Relaxed structures: P41212 TeO2(110) on I-42d CuGaSe2(101)

2 cells of TeO2(110) on 3 of CuGaSe2(101), with [1-10] along [11-1]; the film is strained by +1.0% and +0.2% in the plane and −0.1% along its normal. The learned potential PET-MAD placed the film on the substrate, for up to three pairs of terminations. DFT then relaxed up to 6 Å on each side of the interface, with the rest of the substrate held and the rest of the film rigid, and the same atoms of each slab alone.

The interface (Cu30Ga30O96Se60Te48), relaxed in r2SCAN+rVV10:
264
Lattice="-2.7971 6.1885 0 -13.9858 -6.1885 0 0 0 60.48" pbc="T T F"
Se -15.368 -0.883 7.116
Se -9.774 -0.883 7.116
Se -4.179 -0.883 7.116
Se -12.672 -3.274 8.128
Se -9.874 2.914 8.128
Se -4.28 2.914 8.128
Ga -14.379 0.838 8.305
Ga -8.784 0.838 8.305
Ga -3.19 0.838 8.305
Ga -11.201 -1.532 8.901
Ga -5.606 -1.532 8.901
Ga -2.809 4.657 8.901
Se -12.502 0.423 9.68
Se -6.907 0.423 9.68
Se -1.313 0.423 9.68
Cu -13.873 -3.852 10.121
Cu -11.076 2.336 10.121
Cu -5.482 2.336 10.121
Se -15.382 -2.083 10.818
Se -9.787 -2.083 10.818
Se -6.99 4.105 10.818
Cu -14.018 -0.21 11.434
Cu -8.424 -0.21 11.434
Cu -2.829 -0.21 11.434
Se -12.592 -4.522 12.052
Se -9.795 1.666 12.052
Se -4.201 1.666 12.052
Ga -11.189 -2.662 12.693
Ga -8.392 3.527 12.693
Ga -2.797 3.527 12.693
Se -12.609 -0.798 13.317
Se -7.015 -0.798 13.317
Se -4.217 5.39 13.317
Ga -13.986 -5.124 13.941
Ga -11.189 1.065 13.941
Ga -5.594 1.065 13.941
Se -9.79 -3.251 14.584
Se -6.993 2.938 14.584
Se -1.399 2.938 14.584
Cu -13.986 -1.397 15.188
Cu -8.392 -1.397 15.188
Cu -5.594 4.791 15.188
Se -15.363 0.466 15.812
Se -9.768 0.466 15.812
Se -4.174 0.466 15.812
Cu -11.189 -3.859 16.436
Cu -8.392 2.329 16.436
Cu -2.797 2.329 16.436
Se -12.587 -2.006 17.04
Se -6.993 -2.006 17.04
Se -4.196 4.183 17.04
Ga -11.189 -0.133 17.683
Ga -5.594 -0.133 17.683
Ga -2.797 6.055 17.683
Se -12.609 1.73 18.307
Se -7.014 1.73 18.307
Se -1.42 1.73 18.307
Ga -13.986 -2.595 18.931
Ga -8.392 -2.595 18.931
Ga -5.594 3.593 18.931
Se -15.384 -0.722 19.574
Se -9.79 -0.722 19.574
Se -4.196 -0.722 19.574
Cu -13.986 1.131 20.178
Cu -8.392 1.131 20.178
Cu -2.797 1.131 20.178
Se -12.566 -3.194 20.802
Se -9.768 2.994 20.802
Se -4.174 2.994 20.802
Cu -11.189 -1.331 21.426
Cu -5.594 -1.331 21.426
Cu -2.797 4.858 21.426
Se -12.587 0.523 22.03
Se -6.993 0.523 22.03
Se -1.399 0.523 22.03
Ga -13.986 -3.793 22.674
Ga -11.189 2.396 22.674
Ga -5.594 2.396 22.674
Se -15.406 -1.93 23.297
Se -9.812 -1.93 23.297
Se -7.014 4.259 23.297
Ga -13.986 -0.066 23.921
Ga -8.392 -0.066 23.921
Ga -2.797 -0.066 23.921
Se -12.587 -4.382 24.564
Se -9.79 1.806 24.564
Se -4.196 1.806 24.564
Cu -11.189 -2.529 25.169
Cu -8.392 3.66 25.169
Cu -2.797 3.66 25.169
Se -12.566 -0.665 25.792
Se -6.971 -0.665 25.792
Se -4.174 5.523 25.792
Cu -13.944 -5.025 26.447
Cu -11.157 1.172 26.42
Cu -5.627 1.224 26.416
Se -9.755 -3.157 26.966
Se -1.404 2.999 27.006
Se -7.026 3.077 27.031
Ga -13.995 -1.339 27.626
Ga -8.419 -1.262 27.638
Ga -5.585 4.919 27.668
Se -4.152 0.656 28.225
Se -15.34 0.574 28.309
Se -9.832 0.576 28.316
Ga -10.99 -3.831 28.933
Ga -8.392 2.436 28.945
Ga -2.718 2.494 28.986
Se -12.488 -1.928 29.421
Se -4.114 4.429 29.536
Se -7.077 -1.861 29.591
Cu -5.879 0.17 29.673
Cu -0.321 0.436 29.858
Cu -11.184 -0.018 30.174
Se -7.128 1.77 30.841
Cu -5.983 3.792 30.805
Cu -13.82 -3.111 30.856
Se -12.609 1.719 30.885
Cu -8.932 -2.285 30.956
Se -1.726 1.87 31.066
O -10.34 -1.172 31.781
O -3.668 -0.735 31.751
Te -4.399 0.774 32.529
Te -12.314 -5.271 32.631
O -12.51 -3.283 32.607
Te -5.564 -2.283 32.785
Te -11.695 -1.464 33.011
O -5.83 -0.362 33.223
O -13.675 -5.684 33.849
O -13.685 0.672 33.789
O -6.958 -2.925 33.874
O -6.938 3.469 33.906
O -3.648 0.717 34.287
O -10.66 -2.292 34.367
O -1.67 2.881 34.574
O -8.589 -0.314 34.658
O -11.402 0.213 35.078
O -4.448 3.298 35.094
Te -2.821 1.94 35.614
Te -9.715 -1.2 35.771
Te -16.645 -0.289 35.843
O -1.653 0.215 35.752
Te -6.052 3.925 35.833
O -8.713 -2.965 35.871
Te -13 0.875 35.85
Te -9.677 2.733 35.862
Te -13.428 -2.863 36.029
Te -6.44 0.273 36.026
O -6.034 -1.826 36.247
O -13.863 -0.778 36.196
O -12.993 -4.883 36.39
O -6.885 2.303 36.374
O -14.867 -3.044 37.218
O -11.939 -2.62 37.179
O -7.872 -0.011 37.234
O -4.95 0.408 37.201
O -12.232 0.734 37.777
O -5.273 3.851 37.808
O -3.013 5.693 37.926
O -10.007 2.63 37.977
O -9.708 -2.829 38.864
O -9.925 0.014 38.863
O -2.716 0.266 38.864
O -2.932 3.108 38.863
Te -11.214 1.683 39.078
Te -4.221 4.778 39.078
Te -15.122 -3.595 39.233
Te -11.501 -2.312 39.232
Te -8.129 -0.501 39.233
Te -4.508 0.782 39.232
Te -14.715 0.141 39.412
Te -7.722 3.235 39.412
O -12.294 -3.972 39.66
O -14.338 -1.936 39.671
O -5.301 -0.877 39.66
O -7.345 1.158 39.671
O -16.215 0.012 40.569
O -13.216 0.293 40.569
O -9.222 3.106 40.569
O -6.223 3.387 40.569
O -10.955 -2.333 41.274
O -8.67 -0.491 41.275
O -3.962 0.761 41.274
O -1.677 2.603 41.275
O -8.526 -3.081 42.237
O -1.533 0.014 42.237
O -11.107 0.266 42.237
O -4.114 3.36 42.237
Te -9.816 -1.411 42.451
Te -2.823 1.683 42.451
Te -16.52 -0.501 42.606
Te -12.899 0.782 42.605
Te -9.528 2.594 42.606
Te -5.906 3.876 42.605
Te -13.316 -2.953 42.786
Te -6.323 0.141 42.786
O -12.939 -5.03 43.045
O -5.946 -1.936 43.045
O -13.692 -0.877 43.034
O -6.699 2.217 43.034
O -14.816 -3.082 43.943
O -11.818 -2.801 43.943
O -7.823 0.012 43.943
O -4.825 0.293 43.943
O -12.354 0.761 44.648
O -10.068 2.603 44.648
O -5.361 3.855 44.648
O -3.075 5.697 44.648
O -9.708 -2.829 45.611
O -9.925 0.014 45.611
O -2.716 0.266 45.611
O -2.932 3.108 45.611
Te -11.214 1.683 45.825
Te -4.221 4.778 45.825
Te -15.122 -3.595 45.98
Te -11.501 -2.312 45.979
Te -8.129 -0.501 45.98
Te -4.508 0.782 45.979
Te -14.715 0.141 46.16
Te -7.722 3.235 46.16
O -12.294 -3.972 46.408
O -14.338 -1.936 46.418
O -5.301 -0.877 46.408
O -7.345 1.158 46.418
O -13.23 0.379 47.317
O -6.237 3.473 47.317
O -16.175 -0.041 47.356
O -9.182 3.053 47.356
O -10.97 -2.404 48.01
O -8.708 -0.542 48.01
O -3.977 0.69 48.01
O -1.715 2.552 48.01
O -8.531 -3.168 48.956
O -1.538 -0.073 48.956
O -11.111 0.184 49.001
O -4.118 3.278 49.001
Te -9.828 -1.493 49.224
Te -2.835 1.601 49.224
Te -16.52 -0.546 49.371
Te -12.898 0.679 49.41
Te -9.528 2.548 49.371
Te -5.905 3.773 49.41
Te -13.131 -3 49.503
Te -6.138 0.094 49.503
O -13.733 -0.986 49.638
O -6.74 2.108 49.638
O -12.946 -5.109 49.896
O -5.953 -2.015 49.896
O -11.728 -2.755 50.645
O -4.735 0.339 50.645
O -14.688 -3.116 50.746
O -7.696 -0.022 50.746
O -10.211 2.46 51.447
O -3.218 5.554 51.447
O -12.377 0.55 51.493
O -5.384 3.644 51.493
O -9.833 -0.38 52.326
O -2.841 2.715 52.326
Te -14.866 -3.373 52.649
Te -7.873 -0.279 52.649
Te -10.989 1.183 52.553
Te -3.997 4.277 52.553
O -14.849 -1.717 53.354
O -7.856 1.378 53.354
